Relaxed crystal structures

Sr6CuNi4O15 (C2), relaxed in r2SCAN:
{"group": "C2", "cell": {"a": 10.021, "b": 9.455, "c": 6.85, "beta": 94.63}, "sites": [["Sr", "2a", 0, 0.321, 0], ["Sr", "4c", 0.1717, 0.8181, 0.3358], ["Sr", "2b", 0, 0.1386, 0.5], ["Sr", "4c", 0.3176, 0.1646, 0.1489], ["Cu", "2b", 0, 0.5336, 0.5], ["Ni", "4c", 0.0948, -0.0147, 0.9045], ["Ni", "4c", 0.2904, -0.0225, 0.7113], ["O", "2a", 0, 0.8333, 0], ["O", "4c", 0.9248, 0.0587, 0.8482], ["O", "4c", 0.8161, 0.1395, 0.1946], ["O", "4c", 0.8892, 0.9047, 0.3389], ["O", "4c", 0.7354, 0.9152, 0.0262], ["O", "4c", 0.6386, 0.8099, 0.351], ["O", "4c", 0.544, 0.0565, 0.2278], ["O", "4c", 0.6948, 0.0451, 0.536]]}

NaSr6Ni4O15 (R32), relaxed in r2SCAN:
{"group": "R32", "cell": {"a": 9.394, "c": 12.751}, "sites": [["Sr", "9d", 0.338, 0, 0], ["Sr", "9e", 0.6466, 0, 0.5], ["Na", "3b", 0, 0, 0.5], ["Ni", "6c", 0, 0, 0.0937], ["Ni", "6c", 0, 0, 0.2859], ["O", "9d", 0.8491, 0, 0], ["O", "18f", 0.1591, 0.0074, 0.8163], ["O", "18f", 0.8358, 0.9943, 0.6355]]}

Sr3Ca3CuNi4O15 (C2), relaxed in r2SCAN:
{"group": "C2", "cell": {"a": 9.894, "b": 9.227, "c": 6.753, "beta": 95.29}, "sites": [["Sr", "2a", 0, 0.321, 0], ["Sr", "4c", 0.1686, 0.8168, 0.3319], ["Ca", "2b", 0, 0.1422, 0.5], ["Ca", "4c", 0.3112, 0.1656, 0.1578], ["Cu", "2b", 0, 0.5365, 0.5], ["Ni", "4c", 0.0946, 0.9843, 0.9039], ["Ni", "4c", 0.2916, 0.9778, 0.7096], ["O", "2a", 0, 0.828, 0], ["O", "4c", 0.9223, 0.0602, 0.845], ["O", "4c", 0.816, 0.1412, 0.1934], ["O", "4c", 0.8903, 0.9034, 0.342], ["O", "4c", 0.7345, 0.9124, 0.0268], ["O", "4c", 0.6373, 0.805, 0.3557], ["O", "4c", 0.5389, 0.0585, 0.2262], ["O", "4c", 0.6956, 0.0493, 0.5408]]}

Sr4Ca2CuNi4O15 (C2), relaxed in r2SCAN:
{"group": "C2", "cell": {"a": 9.924, "b": 9.342, "c": 6.796, "beta": 95.4}, "sites": [["Sr", "2a", 0, 0.321, 0], ["Sr", "4c", 0.1687, 0.8179, 0.331], ["Sr", "2b", 0, 0.1368, 0.5], ["Ca", "4c", 0.306, 0.1706, 0.158], ["Cu", "2b", 0, 0.5403, 0.5], ["Ni", "4c", 0.0959, 0.982, 0.906], ["Ni", "4c", 0.2929, 0.9765, 0.7139], ["O", "2a", 0, 0.8284, 0], ["O", "4c", 0.923, 0.0586, 0.8462], ["O", "4c", 0.8099, 0.1367, 0.1889], ["O", "4c", 0.8917, 0.8988, 0.338], ["O", "4c", 0.7347, 0.9098, 0.0192], ["O", "4c", 0.6401, 0.8055, 0.3495], ["O", "4c", 0.5269, 0.0575, 0.2377], ["O", "4c", 0.6846, 0.0497, 0.5425]]}

Sr3Ca3CuNi4O15 (P1), relaxed in r2SCAN:
{"group": "P1", "cell": {"a": 6.78, "b": 6.809, "c": 6.728, "alpha": 93.89, "beta": 93.82, "gamma": 85.97}, "sites": [["Sr", "1a", 0.679, 0.321, 0], ["Sr", "1a", 0.3511, 0.9953, 0.3396], ["Sr", "1a", 0.0231, 0.6516, 0.6776], ["Ca", "1a", 0.859, 0.1412, 0.5081], ["Ca", "1a", 0.1391, 0.4742, 0.1612], ["Ca", "1a", 0.5221, 0.8661, 0.8469], ["Cu", "1a", 0.4633, 0.5444, 0.5074], ["Ni", "1a", 0.1118, 0.075, 0.9092], ["Ni", "1a", 0.9198, 0.8891, 0.1038], ["Ni", "1a", 0.3161, 0.2701, 0.7163], ["Ni", "1a", 0.7323, 0.6824, 0.2953], ["O", "1a", 0.1703, 0.8268, 0.0118], ["O", "1a", 0.8615, 0.9821, 0.8529], ["O", "1a", 0.0157, 0.1362, 0.1643], ["O", "1a", 0.6723, 0.9515, 0.2009], ["O", "1a", 0.048, 0.3216, 0.8093], ["O", "1a", 0.9809, 0.791, 0.3493], ["O", "1a", 0.1979, 0.9929, 0.6617], ["O", "1a", 0.8233, 0.6459, 0.0335], ["O", "1a", 0.354, 0.1733, 0.9835], ["O", "1a", 0.838, 0.4404, 0.3584], ["O", "1a", 0.5596, 0.1669, 0.6478], ["O", "1a", 0.4803, 0.5879, 0.2409], ["O", "1a", 0.4184, 0.5464, 0.7714], ["O", "1a", 0.642, 0.7352, 0.5458], ["O", "1a", 0.2675, 0.3738, 0.4618]]}

Sr3Ca3CuNi4O15 (P1), relaxed in r2SCAN:
{"group": "P1", "cell": {"a": 6.836, "b": 6.926, "c": 6.679, "alpha": 94.39, "beta": 93.48, "gamma": 87.24}, "sites": [["Ca", "1a", 0.679, 0.321, 0], ["Ca", "1a", 0.3708, 1.0375, 0.3428], ["Ca", "1a", 0.0229, 0.6104, 0.6566], ["Sr", "1a", 0.8773, 0.1172, 0.5127], ["Sr", "1a", 0.1616, 0.4797, 0.145], ["Sr", "1a", 0.5289, 0.8464, 0.8627], ["Cu", "1a", 0.4789, 0.52, 0.5159], ["Ni", "1a", 0.1249, 0.0662, 0.9205], ["Ni", "1a", 0.9282, 0.8731, 0.1093], ["Ni", "1a", 0.3247, 0.2557, 0.7243], ["Ni", "1a", 0.7468, 0.6601, 0.2997], ["O", "1a", 0.1708, 0.8153, -0.0011], ["O", "1a", 0.8718, 0.9813, 0.8666], ["O", "1a", 0.0385, 0.1083, 0.1786], ["O", "1a", 0.6827, 0.928, 0.2232], ["O", "1a", 0.0611, 0.3126, 0.8173], ["O", "1a", 0.994, 0.7668, 0.3547], ["O", "1a", 0.2207, 1.0043, 0.6655], ["O", "1a", 0.8203, 0.6348, 0.0284], ["O", "1a", 0.3716, 0.1604, 1.0169], ["O", "1a", 0.8463, 0.4189, 0.338], ["O", "1a", 0.5628, 0.1608, 0.6481], ["O", "1a", 0.5016, 0.5658, 0.2492], ["O", "1a", 0.4272, 0.5058, 0.7834], ["O", "1a", 0.6797, 0.689, 0.5631], ["O", "1a", 0.2672, 0.3711, 0.4635]]}

Sr3Ca3CuNi4O15 (R3), relaxed in r2SCAN:
{"group": "R3", "cell": {"a": 9.24, "c": 12.488}, "sites": [["Sr", "9b", 0.3284, -0.0006, 0], ["Ca", "9b", 0.6439, -0.0034, 0.4976], ["Ni", "3a", 0, 0, 0.502], ["Ni", "3a", 0, 0, 0.296], ["Ni", "3a", 0, 0, 0.7081], ["Ni", "3a", 0, 0, 0.0998], ["Cu", "3a", 0, 0, 0.9071], ["O", "9b", 0.8397, 0.0019, 0.0107], ["O", "9b", 0.1527, 0.9961, 0.1941], ["O", "9b", 0.1625, 0.0062, 0.8068], ["O", "9b", 0.8417, 0.996, 0.6151], ["O", "9b", 0.8457, 0.0022, 0.3876]]}
